Relaxed structures: F-43m CdTe(110) on Fddd BaAu2P4(001)

2 cells of CdTe(110) on 2 of BaAu2P4(001), with [001] along [100]; the film is strained by −0.1% and −3.6% in the plane and +1.7% along its normal. The learned potential PET-MAD placed the film on the substrate, for up to three pairs of terminations. DFT then relaxed up to 6 Å on each side of the interface, with the rest of the substrate held and the rest of the film rigid, and the same atoms of each slab alone.

The strained slab of F-43m CdTe(110) alone (20 Cd and 20 Te atoms), relaxed in r2SCAN+rVV10:
40
Lattice="-3.8524 5.2573 0 -7.1747 -5.2573 0 0 0 34.56" pbc="T T F"
Te -7.659 -0.428 6.504
Te -4.072 2.201 6.504
Cd -8.636 -2.859 7.353
Cd -5.048 -0.23 7.353
Cd -8.434 0.626 8.976
Cd -4.846 3.254 8.975
Te -7.396 -4.555 9.134
Te -3.808 -1.926 9.133
Cd -8.352 -3.244 11.415
Te -7.564 -0.556 11.415
Cd -4.764 -0.616 11.415
Te -3.977 2.072 11.415
Te -7.431 -4.499 13.761
Te -3.844 -1.871 13.761
Cd -8.484 0.699 13.761
Cd -4.897 3.327 13.761
Cd -8.352 -3.244 16.107
Te -7.564 -0.556 16.107
Cd -4.764 -0.616 16.107
Te -3.977 2.072 16.107
Te -7.431 -4.499 18.452
Te -3.844 -1.871 18.452
Cd -8.484 0.699 18.453
Cd -4.897 3.327 18.453
Cd -8.352 -3.244 20.799
Te -7.564 -0.556 20.798
Cd -4.764 -0.616 20.799
Te -3.977 2.072 20.798
Te -7.431 -4.499 23.144
Te -3.844 -1.871 23.144
Cd -8.484 0.699 23.145
Cd -4.897 3.327 23.145
Te -7.527 -0.612 25.427
Te -3.94 2.017 25.427
Cd -8.3 -3.318 25.585
Cd -4.713 -0.69 25.585
Cd -8.767 1.084 27.207
Cd -5.18 3.712 27.207
Te -7.527 -4.372 28.056
Te -3.939 -1.743 28.056
